Relaxed crystal structures

Ca2HgZnS4 (I-42m), relaxed in r2SCAN+rVV10:
{"group": "I-42m", "cell": {"a": 5.928, "c": 11.922}, "sites": [["Ca", "4d", 0, 0.5, 0.25], ["Hg", "2a", 0, 0, 0], ["Zn", "2b", 0, 0, 0.5], ["S", "8i", 0.2325, 0.2325, 0.3896]]}

Ca2HgCdS4 (I-42m), relaxed in r2SCAN+rVV10:
{"group": "I-42m", "cell": {"a": 6.112, "c": 11.952}, "sites": [["Ca", "4d", 0, 0.5, 0.25], ["Hg", "2a", 0, 0, 0], ["Cd", "2b", 0, 0, 0.5], ["S", "8i", 0.2479, 0.2479, 0.3837]]}

HgCdBe2S4 (I-42m), relaxed in r2SCAN+rVV10:
{"group": "I-42m", "cell": {"a": 5.214, "c": 11.282}, "sites": [["Be", "4d", 0, 0.5, 0.25], ["Hg", "2a", 0, 0, 0], ["Cd", "2b", 0, 0, 0.5], ["S", "8i", 0.2482, 0.2482, 0.3482]]}
